Relaxed surfaces of SnB3O6 (Pa-3)

Miller indices refer to the conventional cell with roughly a = 10.7 Å. A slab's termination, or an adsorbate's site, needn't be the most stable one. Unless it was free, the lattice is the bulk crystal's, which may come from another functional.

A (111) slab (48 B, 96 O and 16 Sn atoms), relaxed in PBEsol with the first 44 atoms held:
160
Lattice="15.0526 0 0 7.5263 13.0359 0 0 0 26.5662" pbc="T T F"
O 2.854 0.978 11.059
O 12.778 1.983 11.059
O 6.946 10.075 11.059
Sn 0 0 11.606
O 5.124 1.239 11.797
O 11.418 3.818 11.797
O 6.038 7.979 11.797
B 2.401 1.384 12.31
B 12.653 1.387 12.31
B 7.524 10.264 12.31
O 8.727 1.379 12.513
O 4.358 4.789 12.513
O 9.495 6.868 12.513
O 13.374 0.283 12.608
O 1.084 1.312 12.608
O 8.121 11.441 12.608
B 4.677 1.643 13.043
B 11.291 3.228 13.043
B 6.611 8.164 13.043
O 3.311 1.764 13.281
O 11.869 1.986 13.281
O 18.236 6.705 13.285
O 11.741 6.927 13.285
O 7.398 9.286 13.281
O 15.181 12.44 13.285
B 8.442 0.526 13.524
B 3.761 5.462 13.524
B 10.376 7.047 13.524
O 13.969 7.378 13.958
O 16.731 8.408 13.958
O 14.458 10.286 13.958
O 5.558 1.823 14.053
O 10.695 3.902 14.053
O 6.326 7.311 14.053
B 12.651 7.306 14.256
B 17.452 7.303 14.256
B 15.054 11.462 14.256
O 9.015 0.712 14.769
O 3.635 4.873 14.769
O 9.929 7.451 14.769
Sn 15.053 8.691 14.96
O 17.327 6.708 15.507
O 12.198 7.712 15.507
O 15.633 11.652 15.507
O 14.333 3.929 7.51
O 19.536 10.448 7.51
O 11.289 11.694 7.51
O 14.286 1.565 7.817
O 21.607 11.59 7.817
O 9.265 12.917 7.817
B 14.734 2.788 8.173
B 14.558 5.121 8.167
O 13.605 6.111 8.202
O 18.011 8.727 8.202
B 18.392 10.048 8.167
B 12.208 10.904 8.167
O 13.542 11.235 8.202
B 20.323 11.366 8.173
B 10.1 11.918 8.173
Sn 0 0 8.746
O 15.731 5.251 8.92
O 11.734 9.823 8.92
O 17.692 10.998 8.92
O 15.625 2.889 9.253
O 9.742 11.096 9.253
O 19.791 12.087 9.253
O 7.055 3.042 9.584
B 8.422 3.288 9.628
B 6.162 4.098 9.628
B 16.187 4.115 9.566
O 8.89 4.588 9.584
O 6.634 5.405 9.584
B 7.994 5.65 9.628
B 10.523 9.996 9.566
B 18.448 11.961 9.566
O 4.655 0.182 9.744
O 12.567 3.941 9.744
O 5.356 8.913 9.744
O 9.286 2.261 9.758
O 4.841 3.864 9.758
O 8.452 6.911 9.758
Sn 12.552 5.917 9.864
Sn 18.705 7.912 9.864
Sn 13.901 12.243 9.864
O 17.145 4.148 10.533
O 10.073 9.15 10.533
O 17.94 12.774 10.533
Sn 8.68 0.619 10.675
Sn 3.723 5.209 10.675
Sn 10.176 7.207 10.675
B 4.208 0.826 10.839
B 12.233 3.232 10.839
B 6.137 8.978 10.839
O 14.004 6.157 11.168
O 17.771 9.049 11.168
O 13.383 10.866 11.168
B 14.519 7.407 11.296
O 15.891 7.588 11.294
O 13.678 8.516 11.294
B 16.431 8.871 11.296
B 14.208 9.794 11.296
O 15.588 9.968 11.294
O 1.374 0.175 15.272
O 14.214 1.103 15.272
B 15.586 1.283 15.27
O 6.991 11.758 15.272
B 8.371 11.933 15.27
B 21.201 12.856 15.27
O 16.101 2.534 15.398
O 9.196 10.861 15.398
O 19.86 12.677 15.398
B 17.872 5.459 15.727
B 10.844 7.865 15.727
B 16.441 12.748 15.727
Sn 4.876 1.483 15.892
Sn 11.33 3.481 15.892
Sn 6.373 8.071 15.892
O 12.961 4.542 16.034
O 19.691 8.953 16.034
O 12.506 12.577 16.034
Sn 11.4 0.779 16.702
Sn 2.501 2.774 16.702
Sn 8.678 9.484 16.702
O 6.601 1.779 16.808
O 10.211 4.827 16.808
O 17.538 4.75 16.822
O 5.767 6.43 16.808
O 10.397 8.508 16.822
O 17.222 12.813 16.822
B 7.058 3.041 16.939
B 8.89 4.592 16.939
B 6.63 5.403 16.939
O 8.419 3.285 16.982
O 6.162 4.102 16.982
B 13.918 4.575 17
O 7.998 5.648 16.982
B 19.184 9.765 17
B 12.056 11.731 17
O 14.48 5.801 17.313
O 17.841 9.64 17.313
O 12.837 10.631 17.313
O 14.374 3.44 17.646
O 19.939 10.728 17.646
O 10.845 11.904 17.646
Sn 15.053 8.691 17.82
O 16.501 2.58 18.364
B 15.547 3.57 18.399
B 15.371 5.902 18.393
B 12.478 9.809 18.393
B 17.308 10.361 18.393
O 9.037 10.492 18.364
B 10.371 10.823 18.399
B 19.24 11.679 18.399
O 19.621 13 18.364
O 15.819 7.126 18.749
O 13.314 8.809 18.749
O 16.025 10.137 18.749
O 15.772 4.762 19.056
O 11.29 10.032 19.056
O 18.096 11.278 19.056
